Relaxed point defects in In2GeSe (I-42d)

Each is one defect in a periodic cell, named by the atoms that it adds and removes. Nearby atoms may have rearranged, and its site needn't be the most stable one. Unless it was free, the lattice is the bulk crystal's, which may come from another functional.

S in place of one Ge atom (Ge11In24SSe12), relaxed in r2SCAN:
48
Lattice="3.0773 -9.232 -6.2579 3.0773 9.232 -6.2579 9.232 -3.0773 6.2579" pbc="T T T"
Ge 6.177 -3.012 -9.471
Se 9.4 -0.154 -9.221
In 4.6 -4.376 -7.872
In 4.686 1.66 -7.867
In 7.672 -1.681 -7.78
Se 6.194 -6.011 -6.365
S 14.826 -3.046 -6.279
Ge 9.214 -3.093 -6.236
Se 6.118 -0.032 -6.206
Se 12.317 0.001 -6.202
In 4.767 -7.983 -4.855
In 4.463 4.634 -4.782
In 13.773 -4.69 -4.689
In 7.821 -4.62 -4.668
In 10.585 -1.521 -4.696
In 7.834 1.523 -4.71
In 4.398 -1.547 -4.621
Ge 3.235 -6.393 -3.306
Se 6.174 3.156 -3.206
Ge 9.245 5.986 -3.244
Ge 9.215 -6.175 -3.111
Se 6.139 -3.068 -3.127
Se 12.249 -3.072 -3.132
Ge 2.987 0.048 -3.091
Ge 9.212 0.008 -3.107
In 10.493 -10.855 -1.69
In 4.638 -4.865 -1.666
In 10.875 1.434 -1.702
In 4.63 1.536 -1.688
In 7.676 4.769 -1.558
In 7.707 -7.581 -1.511
In 10.725 -4.746 -1.543
In 7.645 -1.373 -1.538
In 2.036 -0.641 -0.738
Se 3.083 -3.118 -0.061
Ge 12.312 -0.012 -0.073
Se 9.199 3.012 -0.065
Ge 6.163 -6.149 0.01
Ge 12.281 -6.145 0.01
Se 9.206 -3.062 0.004
Ge 6.054 0.049 -0.037
In 4.789 -1.64 1.515
In 10.886 -1.507 1.538
In 10.985 -7.754 1.609
In 7.728 -4.776 1.59
In 7.509 1.509 1.566
Se 9.402 -6.153 3.158
Se 9.2 -0.008 3.175

S in place of one Ge atom (Ge11In24SSe12, charge -2), relaxed in r2SCAN:
48
Lattice="3.0773 -9.232 -6.2579 3.0773 9.232 -6.2579 9.232 -3.0773 6.2579" pbc="T T T"
Ge 6.191 -3.024 -9.503
Se 9.472 -0.199 -9.136
In 4.595 -4.312 -7.879
In 4.721 1.706 -7.859
In 7.682 -1.699 -7.779
Se 6.222 -5.926 -6.451
S 14.828 -3.068 -6.322
Se 6.22 6.037 -6.297
Ge 9.2 -3.113 -6.219
Se 6.145 -0.014 -6.233
Se 12.351 -0.012 -6.146
In 4.939 -7.972 -4.868
In 4.467 4.606 -4.813
In 13.803 -4.647 -4.683
In 10.596 -1.519 -4.707
In 7.853 1.541 -4.692
In 7.811 -4.619 -4.632
In 4.429 -1.493 -4.641
Ge 3.258 -6.44 -3.354
Se 6.151 3.12 -3.2
Ge 9.231 6.007 -3.243
Ge 9.184 -6.207 -3.098
Se 6.103 -3.094 -3.116
Se 12.246 -3.064 -3.125
Ge 2.882 -0.048 -3.092
Ge 9.196 -0.017 -3.112
In 10.514 -10.833 -1.69
In 4.613 -4.929 -1.666
In 4.543 1.497 -1.728
In 10.845 1.453 -1.702
In 10.705 -4.729 -1.553
In 7.666 4.779 -1.562
In 7.614 -1.372 -1.537
In 7.759 -7.615 -1.428
In 1.973 -0.753 -0.699
Ge 12.277 -0.026 -0.101
Ge 6.023 0.077 -0.056
Se 9.193 3.041 -0.075
Ge 6.171 -6.164 0.002
Ge 12.267 -6.108 0.007
Se 9.18 -3.047 -0.015
In 4.801 -1.603 1.532
In 7.506 1.539 1.543
In 7.704 -4.743 1.581
In 10.889 -1.484 1.57
In 11.041 -7.7 1.685
Se 9.359 -6.137 3.141
Se 9.178 0.023 3.155

S in place of one Ge atom (Ge11In24SSe12, charge -1, atomic moments summing to 0.6 μB), relaxed in r2SCAN:
48
Lattice="3.0773 -9.232 -6.2579 3.0773 9.232 -6.2579 9.232 -3.0773 6.2579" pbc="T T T"
Ge 6.189 -3.022 -9.484
Se 9.427 -0.168 -9.19
In 4.61 -4.35 -7.87
In 4.696 1.68 -7.86
In 7.677 -1.684 -7.78
Se 6.218 -5.972 -6.401
S 14.818 -3.079 -6.309
Ge 9.209 -3.098 -6.231
Se 6.126 -0.026 -6.218
Se 12.33 -0.005 -6.181
In 4.832 -7.97 -4.865
In 4.468 4.619 -4.796
In 13.786 -4.68 -4.682
In 10.589 -1.518 -4.7
In 7.845 1.528 -4.705
In 7.829 -4.618 -4.647
In 4.415 -1.528 -4.622
Ge 3.233 -6.41 -3.327
Se 6.168 3.14 -3.205
Ge 9.236 5.998 -3.25
Ge 9.208 -6.192 -3.099
Se 6.13 -3.082 -3.12
Se 12.246 -3.07 -3.132
Ge 2.946 0.006 -3.087
Ge 9.203 -0.005 -3.108
In 10.506 -10.849 -1.691
In 4.617 -4.887 -1.67
In 10.858 1.448 -1.704
In 4.6 1.52 -1.707
In 7.677 4.777 -1.558
In 7.727 -7.597 -1.477
In 10.725 -4.741 -1.543
In 7.635 -1.371 -1.528
In 2.001 -0.687 -0.72
Se 3.103 -3.147 -0.054
Ge 12.292 -0.014 -0.086
Se 9.193 3.022 -0.07
Ge 6.157 -6.157 -0.003
Ge 12.283 -6.134 0.012
Se 9.2 -3.056 -0.004
Ge 6.042 0.063 -0.041
In 4.788 -1.618 1.525
In 11.001 -7.729 1.638
In 7.707 -4.76 1.576
In 10.892 -1.495 1.558
In 7.512 1.518 1.563
Se 9.375 -6.142 3.141
Se 9.196 0.004 3.172

S in place of one Ge atom (Ge11In24SSe12, charge +2), relaxed in HSE06:
48
Lattice="3.0773 -9.232 -6.2579 3.0773 9.232 -6.2579 9.232 -3.0773 6.2579" pbc="T T T"
Ge 6.249 -3.086 -9.394
Ge 6.054 3.07 -9.371
In 4.605 -4.431 -7.834
In 7.7 -1.63 -7.799
In 4.584 1.61 -7.787
S 3.08 -9.228 -6.256
Se 6.116 -6.166 -6.291
Ge 9.226 3.056 -6.257
Ge 9.202 -3.08 -6.25
Se 6.137 -0.009 -6.234
In 4.498 -7.603 -4.655
In 7.785 -4.619 -4.685
In 4.456 -1.534 -4.654
In 10.628 -1.537 -4.712
In 7.818 1.527 -4.683
In 4.508 4.577 -4.722
In 13.957 -4.692 -4.643
Se 6.116 -9.23 -3.194
Se 12.332 -3.079 -3.195
Ge 9.223 -6.151 -3.146
Se 6.129 -3.071 -3.126
Ge 9.235 -0.011 -3.141
Ge 3.082 0.09 -3.113
Se 6.156 3.077 -3.131
Se 12.313 3.115 -3.073
Ge 9.227 6.058 -3.14
In 10.701 -10.884 -1.63
In 7.693 -7.562 -1.582
In 4.633 -4.779 -1.599
In 10.762 -4.744 -1.592
In 1.624 -1.433 -1.597
In 7.706 -1.423 -1.575
In 10.776 1.381 -1.58
In 4.663 1.418 -1.535
In 7.65 4.738 -1.541
Se 9.265 -9.26 -0.002
Ge 12.308 -6.11 -0.009
Se 3.085 -3.07 0.009
Se 9.248 -3.076 -0.003
Ge 6.205 0.003 -0.001
Ge 12.297 -0.012 -0.002
Se 9.276 3.106 -0.025
In 10.905 -7.657 1.541
In 7.605 -4.635 1.523
In 4.797 -1.522 1.577
In 10.864 -1.521 1.562
In 7.577 1.566 1.565
Se 9.232 -0.006 3.184

S in place of one Ge atom (Ge11In24SSe12, charge +1, atomic moments summing to 0.5 μB), relaxed in HSE06:
48
Lattice="3.0773 -9.232 -6.2579 3.0773 9.232 -6.2579 9.232 -3.0773 6.2579" pbc="T T T"
Ge 6.247 -3.109 -9.39
Ge 6.056 3.073 -9.375
In 4.615 -4.43 -7.819
In 7.711 -1.636 -7.815
In 4.587 1.609 -7.788
Se 6.122 -6.175 -6.285
Ge 9.203 -3.086 -6.259
Se 6.152 -0.009 -6.252
Ge 9.221 3.053 -6.26
S 3.091 -9.222 -6.236
Se 6.181 6.148 -6.236
In 7.788 -4.607 -4.675
In 4.466 -1.52 -4.661
In 10.627 -1.537 -4.72
In 7.824 1.53 -4.679
In 4.515 4.575 -4.728
In 4.514 -7.597 -4.644
In 13.985 -4.669 -4.629
Se 6.134 -9.226 -3.191
Ge 9.221 -6.154 -3.151
Se 12.315 -3.084 -3.182
Se 6.127 -3.07 -3.12
Ge 9.232 -0.019 -3.143
Ge 3.07 0.072 -3.119
Se 6.158 3.07 -3.131
Ge 9.24 6.087 -3.126
In 10.736 -10.86 -1.598
In 7.703 -7.554 -1.566
In 4.629 -4.778 -1.587
In 10.757 -4.737 -1.588
In 1.63 -1.425 -1.55
In 7.71 -1.415 -1.558
In 4.658 1.409 -1.55
In 10.785 1.395 -1.599
In 7.668 4.746 -1.546
Se 9.236 -9.241 -0.003
Ge 12.305 -6.108 -0.009
Se 9.241 -3.072 0.004
Ge 6.201 0.016 0.001
Ge 12.294 -0.009 -0.014
Se 9.291 3.119 -0.042
In 10.901 -7.647 1.546
In 7.586 -4.623 1.531
In 7.597 1.59 1.549
In 4.817 -1.514 1.589
In 10.866 -1.505 1.572
Se 9.238 -6.111 3.167
Se 9.235 0.029 3.155

S in place of one Ge atom (Ge11In24SSe12), relaxed in HSE06:
48
Lattice="3.0773 -9.232 -6.2579 3.0773 9.232 -6.2579 9.232 -3.0773 6.2579" pbc="T T T"
Ge 6.171 -3.008 -9.477
Se 9.399 -0.148 -9.214
In 4.611 -4.38 -7.866
In 4.688 1.663 -7.863
In 7.672 -1.68 -7.784
Se 6.204 -6.012 -6.367
S 14.826 -3.06 -6.289
Ge 9.212 -3.094 -6.238
Se 6.118 -0.033 -6.211
Se 12.321 -0.006 -6.213
In 4.779 -7.977 -4.851
In 4.467 4.64 -4.781
In 13.764 -4.681 -4.696
In 7.817 -4.619 -4.671
In 10.589 -1.524 -4.701
In 7.828 1.526 -4.717
In 4.401 -1.547 -4.618
Ge 3.23 -6.39 -3.311
Se 6.177 3.159 -3.202
Ge 9.242 5.991 -3.249
Ge 9.21 -6.175 -3.111
Se 6.135 -3.072 -3.124
Se 12.25 -3.069 -3.126
Ge 9.203 0.001 -3.112
Ge 2.997 0.054 -3.082
In 10.5 -10.861 -1.686
In 4.631 -4.864 -1.671
In 10.874 1.427 -1.712
In 4.638 1.54 -1.679
In 7.682 4.767 -1.557
In 7.705 -7.585 -1.511
In 10.726 -4.751 -1.539
In 7.647 -1.382 -1.538
In 2.044 -0.635 -0.728
Se 3.084 -3.107 -0.057
Ge 12.31 -0.01 -0.068
Se 9.201 3.005 -0.066
Ge 12.284 -6.15 0.014
Ge 6.16 -6.146 0.003
Se 9.212 -3.067 0.008
Ge 6.058 0.044 -0.036
In 4.779 -1.631 1.521
In 10.884 -1.505 1.547
In 10.972 -7.755 1.607
In 7.72 -4.777 1.587
In 7.509 1.51 1.566
Se 9.392 -6.158 3.146
Se 9.198 -0.003 3.183

S in place of one Ge atom (Ge11In24SSe12, charge -2), relaxed in HSE06:
48
Lattice="3.0773 -9.232 -6.2579 3.0773 9.232 -6.2579 9.232 -3.0773 6.2579" pbc="T T T"
Ge 6.187 -3.021 -9.512
Se 9.471 -0.198 -9.131
In 4.609 -4.314 -7.877
In 4.719 1.71 -7.854
In 7.68 -1.696 -7.784
Se 6.236 -5.923 -6.455
S 14.825 -3.09 -6.335
Se 6.225 6.036 -6.287
Ge 9.199 -3.111 -6.224
Se 6.146 -0.015 -6.236
Se 12.359 -0.015 -6.157
In 4.945 -7.964 -4.862
In 4.477 4.608 -4.811
In 13.794 -4.641 -4.688
In 10.6 -1.518 -4.713
In 7.849 1.54 -4.7
In 7.808 -4.615 -4.636
In 4.43 -1.496 -4.638
Ge 3.245 -6.432 -3.357
Se 6.16 3.122 -3.195
Ge 9.23 6.017 -3.249
Ge 9.181 -6.208 -3.098
Se 6.104 -3.095 -3.114
Se 12.244 -3.058 -3.122
Ge 2.895 -0.044 -3.086
Ge 9.189 -0.025 -3.114
In 10.52 -10.838 -1.683
In 4.603 -4.925 -1.668
In 4.554 1.502 -1.722
In 10.847 1.451 -1.715
In 10.707 -4.735 -1.55
In 7.676 4.777 -1.561
In 7.615 -1.382 -1.535
In 7.754 -7.622 -1.43
In 1.977 -0.756 -0.693
Ge 12.272 -0.019 -0.097
Ge 6.023 0.072 -0.054
Se 9.193 3.031 -0.071
Ge 6.164 -6.161 -0.008
Ge 12.27 -6.115 0.009
Se 9.189 -3.052 -0.011
In 4.788 -1.598 1.535
In 7.504 1.532 1.548
In 7.695 -4.744 1.577
In 10.887 -1.482 1.578
In 11.024 -7.696 1.685
Se 9.353 -6.128 3.134
Se 9.178 0.028 3.17

S in place of one Ge atom (Ge11In24SSe12, charge -1, atomic moments summing to 0.6 μB), relaxed in HSE06:
48
Lattice="3.0773 -9.232 -6.2579 3.0773 9.232 -6.2579 9.232 -3.0773 6.2579" pbc="T T T"
Ge 6.182 -3.018 -9.491
Se 9.428 -0.164 -9.179
In 4.62 -4.353 -7.863
In 4.699 1.683 -7.857
In 7.676 -1.684 -7.784
Se 6.229 -5.972 -6.403
S 14.815 -3.094 -6.323
Ge 9.21 -3.099 -6.234
Se 6.128 -0.026 -6.223
Se 12.337 -0.012 -6.189
In 4.842 -7.968 -4.86
In 4.473 4.624 -4.798
In 13.777 -4.67 -4.689
In 7.824 -4.614 -4.651
In 10.595 -1.52 -4.705
In 7.837 1.531 -4.712
In 4.417 -1.527 -4.621
Ge 3.229 -6.406 -3.332
Ge 9.234 6.005 -3.255
Se 6.171 3.143 -3.2
Ge 9.204 -6.191 -3.1
Se 6.125 -3.084 -3.116
Se 12.248 -3.066 -3.124
Ge 2.952 0.009 -3.08
Ge 9.196 -0.009 -3.114
In 10.511 -10.853 -1.689
In 4.61 -4.887 -1.67
In 10.859 1.443 -1.715
In 4.606 1.523 -1.699
In 7.685 4.774 -1.559
In 7.728 -7.602 -1.474
In 10.725 -4.744 -1.54
In 7.639 -1.383 -1.532
In 2 -0.687 -0.714
Ge 12.288 -0.012 -0.083
Se 9.194 3.014 -0.067
Ge 6.155 -6.153 -0.009
Ge 12.283 -6.136 0.016
Se 3.107 -3.14 -0.046
Se 9.205 -3.06 0.001
Ge 6.044 0.055 -0.043
In 4.777 -1.61 1.53
In 10.988 -7.727 1.639
In 7.702 -4.761 1.575
In 10.889 -1.493 1.565
In 7.51 1.516 1.563
Se 9.37 -6.142 3.134
Se 9.196 0.01 3.181

Ti in place of one In atom (Ge12In23Se12Ti, charge +1), relaxed in r2SCAN:
48
Lattice="3.0773 -9.232 -6.2579 3.0773 9.232 -6.2579 9.232 -3.0773 6.2579" pbc="T T T"
Ge 6.151 -3.116 -9.41
Se 9.137 0.01 -9.445
In 4.534 -4.461 -7.861
In 4.628 1.654 -7.868
In 7.613 -1.727 -7.778
Se 6.136 -0.007 -6.252
Ge 3.111 3.097 -6.309
Ge 9.196 3.095 -6.253
Se 6.062 -6.208 -6.205
Ge 9.208 -3.098 -6.248
Se 12.273 -0.005 -6.238
Ge 3.154 -9.039 -6.073
Ti 4.766 -7.696 -4.685
In 14 -4.583 -4.666
In 4.456 -1.53 -4.685
In 10.604 -1.544 -4.683
In 7.819 1.525 -4.691
In 4.503 4.622 -4.729
In 7.808 -4.61 -4.641
Ge 3.141 -6.338 -3.307
Ge 9.234 -6.174 -3.129
Se 6.124 -3.063 -3.126
Se 12.276 -3.083 -3.136
Ge 3.036 0.01 -3.139
Ge 9.217 -0.003 -3.121
Se 6.145 3.089 -3.143
Ge 9.245 6.14 -3.092
In 4.589 -4.821 -1.656
In 10.742 -4.745 -1.559
In 7.68 -1.404 -1.553
In 4.636 1.373 -1.622
In 10.78 1.413 -1.594
In 7.672 4.738 -1.552
In 10.785 -10.894 -1.53
In 7.691 -7.533 -1.535
In 1.527 -1.318 -1.479
Ge 12.285 -6.14 0.01
Se 3.095 -3.09 -0.044
Se 9.224 -3.068 0.001
Ge 6.167 0.038 -0.002
Se 9.278 3.111 -0.011
In 4.79 -1.565 1.524
In 10.924 -1.516 1.523
In 7.59 1.577 1.543
In 10.906 -7.711 1.566
In 7.568 -4.616 1.564
Se 9.216 -0.006 3.099
Se 9.259 -6.122 3.164

Ti in place of one In atom (Ge12In23Se12Ti, charge -1, atomic moments summing to 1.5 μB), loosely relaxed in r2SCAN:
48
Lattice="3.0773 -9.232 -6.2579 3.0773 9.232 -6.2579 9.232 -3.0773 6.2579" pbc="T T T"
Ge 6.103 -3.072 -9.418
Se 9.23 -0.042 -9.359
In 4.645 1.715 -7.866
In 4.568 -4.465 -7.835
In 7.636 -1.719 -7.804
Se 6.175 -6.145 -6.29
Se 12.286 -0.015 -6.253
Ge 3.096 3.092 -6.283
Ge 9.218 -3.083 -6.247
Se 6.139 -0.004 -6.248
Ge 3.168 -9.022 -6.089
Ti 4.872 -7.701 -4.68
In 7.825 -4.623 -4.673
In 13.994 -4.538 -4.732
In 4.462 -1.541 -4.686
In 10.618 -1.533 -4.689
In 7.843 1.544 -4.714
In 4.474 4.66 -4.72
Ge 3.176 -6.368 -3.306
Se 6.148 3.102 -3.161
Ge 9.222 -6.178 -3.111
Se 6.138 -3.079 -3.13
Se 12.265 -3.07 -3.112
Ge 3.044 -0.028 -3.106
Ge 9.214 0.002 -3.123
In 4.502 -4.811 -1.653
In 10.759 -4.761 -1.553
In 7.67 -1.402 -1.555
In 4.623 1.415 -1.614
In 10.774 1.413 -1.581
In 7.681 4.761 -1.569
In 10.794 -10.958 -1.533
In 7.684 -7.577 -1.527
In 1.434 -1.325 -1.483
Ge 12.275 -6.169 0.03
Ge 6.115 -6.116 -0.043
Se 3.068 -3.057 -0.023
Se 9.228 -3.066 0.003
Ge 6.133 0.015 -0.005
Se 9.237 3.09 -0.011
In 7.543 -4.625 1.547
In 10.921 -7.759 1.623
In 4.743 -1.55 1.566
In 10.938 -1.529 1.564
In 7.554 1.547 1.553
Se 9.218 -6.143 3.125
Ge 6.164 -3.082 3.128
Se 9.213 -0.005 3.107

Ti in place of one In atom (Ge12In23Se12Ti, atomic moments summing to 0.8 μB), relaxed in r2SCAN:
48
Lattice="3.0773 -9.232 -6.2579 3.0773 9.232 -6.2579 9.232 -3.0773 6.2579" pbc="T T T"
Ge 6.122 -3.097 -9.423
Se 9.19 -0.037 -9.416
In 4.64 1.684 -7.87
In 4.549 -4.456 -7.849
In 7.62 -1.736 -7.791
Se 6.139 -0.009 -6.252
Ge 3.104 3.093 -6.3
Se 6.13 -6.153 -6.235
Ge 9.22 -3.088 -6.247
Se 12.284 -0.017 -6.249
Ge 3.15 -9.039 -6.065
Ti 4.839 -7.7 -4.695
In 7.818 -4.603 -4.653
In 13.98 -4.564 -4.701
In 4.45 -1.53 -4.689
In 10.615 -1.536 -4.687
In 7.83 1.535 -4.707
In 4.49 4.639 -4.73
Ge 3.156 -6.357 -3.317
Se 6.144 3.094 -3.151
Ge 9.222 -6.166 -3.113
Se 6.129 -3.06 -3.126
Se 12.267 -3.074 -3.115
Ge 3.036 0.003 -3.124
Ge 9.217 0.002 -3.126
Ge 9.246 6.141 -3.11
In 4.564 -4.828 -1.67
In 7.675 -1.393 -1.553
In 4.629 1.393 -1.611
In 10.778 1.415 -1.59
In 7.678 4.746 -1.56
In 10.798 -10.932 -1.532
In 7.685 -7.572 -1.54
In 10.748 -4.752 -1.546
In 1.491 -1.31 -1.469
Ge 12.274 -6.157 0.024
Ge 6.125 -6.131 -0.023
Se 3.086 -3.087 -0.048
Se 9.223 -3.062 0.005
Ge 6.148 0.026 0.003
Se 9.248 3.09 -0.008
In 4.765 -1.567 1.542
In 10.922 -1.515 1.542
In 10.91 -7.735 1.604
In 7.558 -4.622 1.557
In 7.561 1.569 1.556
Se 9.209 0 3.105
Se 9.242 -6.115 3.158

Ti in place of one In atom (Ge12In23Se12Ti, charge +1), relaxed in HSE06:
48
Lattice="3.0773 -9.232 -6.2579 3.0773 9.232 -6.2579 9.232 -3.0773 6.2579" pbc="T T T"
Ge 6.15 -3.121 -9.413
Se 9.13 0.018 -9.445
In 4.534 -4.463 -7.861
In 4.632 1.651 -7.867
In 7.609 -1.725 -7.78
Se 6.136 -0.005 -6.254
Ge 3.109 3.092 -6.308
Se 6.05 -6.212 -6.201
Ge 9.206 -3.097 -6.25
Se 12.276 -0.005 -6.247
Ge 9.197 3.096 -6.249
Ge 3.152 -9.045 -6.076
Ti 4.764 -7.699 -4.685
In 13.997 -4.578 -4.66
In 4.461 -1.534 -4.688
In 10.608 -1.541 -4.687
In 7.814 1.526 -4.689
In 4.508 4.62 -4.734
In 7.801 -4.61 -4.641
Ge 3.14 -6.337 -3.307
Ge 9.231 -6.174 -3.13
Se 6.123 -3.065 -3.12
Se 12.277 -3.077 -3.131
Ge 3.037 0.006 -3.143
Ge 9.22 -0.003 -3.121
Se 6.145 3.091 -3.138
Ge 9.244 6.147 -3.094
In 4.594 -4.826 -1.657
In 10.743 -4.745 -1.558
In 7.682 -1.405 -1.552
In 4.633 1.37 -1.621
In 10.786 1.419 -1.597
In 10.79 -10.889 -1.53
In 7.69 -7.532 -1.532
In 1.534 -1.319 -1.477
In 7.678 4.737 -1.55
Se 3.098 -3.092 -0.052
Ge 12.284 -6.142 0.01
Se 9.225 -3.069 0
Ge 6.164 0.036 -0.001
Se 9.281 3.11 -0.007
In 4.779 -1.561 1.523
In 10.916 -1.516 1.525
In 7.59 1.577 1.543
In 10.905 -7.718 1.56
In 7.572 -4.615 1.568
Se 9.215 -0.001 3.103
Se 9.273 -6.116 3.165

Ti in place of one In atom (Ge12In23Se12Ti, atomic moments summing to 0.9 μB), relaxed in HSE06:
48
Lattice="3.0773 -9.232 -6.2579 3.0773 9.232 -6.2579 9.232 -3.0773 6.2579" pbc="T T T"
Ge 6.12 -3.099 -9.419
Se 9.21 -0.03 -9.394
In 4.635 1.686 -7.866
In 4.55 -4.463 -7.845
In 7.622 -1.726 -7.796
Se 6.141 -6.154 -6.255
Se 6.138 -0.003 -6.256
Se 12.292 -0.011 -6.251
Ge 3.095 3.086 -6.292
Ge 9.217 -3.084 -6.247
Ge 3.144 -9.048 -6.084
Ti 4.836 -7.697 -4.693
In 7.813 -4.608 -4.658
In 13.986 -4.563 -4.7
In 4.457 -1.531 -4.689
In 10.62 -1.532 -4.691
In 7.823 1.536 -4.705
In 4.488 4.637 -4.731
Ge 3.146 -6.344 -3.298
Ge 9.22 -6.17 -3.117
Se 6.127 -3.066 -3.122
Se 12.273 -3.072 -3.12
Ge 3.034 -0.007 -3.122
Ge 9.219 0.002 -3.126
Se 6.143 3.097 -3.148
Ge 9.242 6.141 -3.116
In 4.555 -4.822 -1.659
In 10.748 -4.749 -1.553
In 7.677 -1.398 -1.555
In 4.628 1.392 -1.614
In 10.782 1.417 -1.589
In 7.679 4.745 -1.558
In 10.796 -10.933 -1.534
In 7.691 -7.569 -1.532
In 1.483 -1.32 -1.474
Ge 12.275 -6.153 0.022
Ge 6.12 -6.13 -0.024
Se 3.083 -3.081 -0.042
Se 9.226 -3.065 0.004
Ge 6.147 0.023 0
Se 9.252 3.093 -0.007
In 4.76 -1.564 1.542
In 10.916 -7.734 1.597
In 7.562 -4.626 1.557
In 10.914 -1.517 1.551
In 7.565 1.566 1.553
Se 9.25 -6.124 3.148
Se 9.206 0.002 3.112

Ti in place of one In atom (Ge12In23Se12Ti, charge -1, atomic moments summing to 1.6 μB), relaxed in HSE06:
48
Lattice="3.0773 -9.232 -6.2579 3.0773 9.232 -6.2579 9.232 -3.0773 6.2579" pbc="T T T"
Ge 6.103 -3.064 -9.418
Se 9.253 -0.055 -9.332
In 4.638 1.729 -7.862
In 4.572 -4.465 -7.838
In 7.644 -1.713 -7.806
Se 6.199 -6.115 -6.32
Se 6.139 0.003 -6.254
Se 12.301 -0.014 -6.251
Ge 9.218 -3.08 -6.243
Ge 3.164 -9.038 -6.104
Ti 4.896 -7.693 -4.689
In 7.821 -4.622 -4.677
In 13.991 -4.54 -4.742
In 4.467 -1.543 -4.694
In 10.626 -1.53 -4.693
In 7.836 1.546 -4.714
In 4.471 4.66 -4.719
Ge 3.171 -6.344 -3.288
Se 6.142 3.099 -3.155
Ge 9.216 -6.18 -3.113
Se 6.131 -3.083 -3.125
Se 12.274 -3.063 -3.112
Ge 3.045 -0.036 -3.111
Ge 9.212 -0.003 -3.126
Ge 9.234 6.144 -3.132
In 4.494 -4.803 -1.635
In 10.762 -4.761 -1.561
In 7.669 -1.41 -1.557
In 4.617 1.413 -1.61
In 10.772 1.412 -1.583
In 7.68 4.754 -1.563
In 10.793 -10.968 -1.537
In 7.688 -7.588 -1.526
In 1.429 -1.333 -1.494
Ge 12.272 -6.173 0.028
Ge 6.116 -6.117 -0.047
Se 9.232 -3.073 0.001
Se 3.063 -3.049 -0.016
Ge 6.131 0.011 -0.006
Ge 12.313 0.011 -0.014
Se 9.233 3.081 -0.011
In 7.544 -4.626 1.546
In 10.921 -7.754 1.631
In 4.739 -1.549 1.568
In 10.923 -1.53 1.573
In 7.555 1.546 1.553
Se 9.218 -6.141 3.121
Se 9.207 -0.002 3.116

V in place of one In atom (Ge12In23Se12V, charge +2), relaxed in r2SCAN:
48
Lattice="3.0773 -9.232 -6.2579 3.0773 9.232 -6.2579 9.232 -3.0773 6.2579" pbc="T T T"
Ge 6.19 -3.137 -9.401
In 4.541 -4.463 -7.857
In 4.626 1.627 -7.885
In 7.619 -1.706 -7.777
Ge 9.197 -3.114 -6.258
Se 6.129 -0.009 -6.254
Ge 3.13 3.114 -6.332
Se 12.249 -0.008 -6.229
Ge 9.196 3.08 -6.232
Se 5.966 -6.282 -6.11
Ge 3.178 -9.014 -6.021
V 4.688 -7.709 -4.683
In 10.586 -1.567 -4.677
In 4.454 -1.527 -4.667
In 7.806 1.514 -4.681
In 4.535 4.618 -4.746
In 7.78 -4.617 -4.646
In 13.998 -4.616 -4.637
Ge 3.17 -6.366 -3.357
Se 5.976 -9.158 -3.267
Ge 9.235 -6.171 -3.146
Se 6.122 -3.06 -3.122
Se 12.277 -3.101 -3.146
Ge 3.037 0.045 -3.141
Ge 9.212 -0.012 -3.118
Se 6.149 3.087 -3.14
Ge 9.251 6.139 -3.083
In 4.621 -4.831 -1.667
In 7.679 -7.52 -1.559
In 10.73 -4.75 -1.556
In 4.639 1.377 -1.61
In 10.782 1.413 -1.613
In 7.676 4.729 -1.552
In 10.775 -10.864 -1.518
In 7.678 -1.404 -1.544
In 1.565 -1.317 -1.478
Se 3.12 -3.088 -0.051
Ge 12.298 -6.135 0.013
Se 9.23 -3.062 0.001
Ge 6.182 0.063 0.012
Se 9.3 3.117 -0.02
In 10.886 -7.705 1.542
In 4.801 -1.544 1.524
In 10.932 -1.501 1.5
In 7.624 1.591 1.549
In 7.583 -4.61 1.561
Se 9.233 -0.003 3.106
Se 9.273 -6.114 3.174

V in place of one In atom (Ge12In23Se12V, atomic moments summing to 1.8 μB), relaxed in r2SCAN:
48
Lattice="3.0773 -9.232 -6.2579 3.0773 9.232 -6.2579 9.232 -3.0773 6.2579" pbc="T T T"
Ge 6.125 -3.103 -9.41
In 4.641 1.672 -7.874
In 4.558 -4.475 -7.833
In 7.638 -1.711 -7.819
Ge 9.199 -3.096 -6.257
Se 6.141 -0.011 -6.257
Ge 3.11 3.089 -6.302
Se 6.09 -6.198 -6.218
Se 12.272 -0.018 -6.249
Ge 3.187 -9.039 -6.078
V 4.778 -7.685 -4.689
In 7.794 -4.627 -4.668
In 14.005 -4.555 -4.689
In 4.459 -1.537 -4.689
In 10.599 -1.548 -4.69
In 7.819 1.536 -4.701
In 4.489 4.642 -4.73
Ge 3.176 -6.352 -3.299
Se 6.085 -9.214 -3.193
Ge 9.221 -6.168 -3.122
Se 6.129 -3.07 -3.127
Se 12.265 -3.079 -3.124
Ge 3.049 -0.006 -3.125
Ge 9.213 0.001 -3.127
Se 6.136 3.093 -3.145
Ge 9.245 6.154 -3.096
In 4.563 -4.817 -1.646
In 10.741 -4.753 -1.551
In 7.677 -1.399 -1.555
In 4.615 1.395 -1.595
In 10.778 1.408 -1.589
In 7.674 4.744 -1.56
In 10.808 -10.923 -1.519
In 7.674 -7.561 -1.546
In 1.495 -1.327 -1.487
Ge 12.279 -6.153 0.016
Ge 6.125 -6.129 -0.009
Se 3.092 -3.076 -0.034
Se 9.226 -3.063 0.008
Ge 6.161 0.034 -0.001
Se 9.267 3.107 -0.011
In 10.933 -1.519 1.547
In 10.926 -7.749 1.581
In 7.559 -4.617 1.566
In 4.769 -1.538 1.552
In 7.576 1.576 1.551
Se 9.253 -6.139 3.148
Se 9.216 0.001 3.105
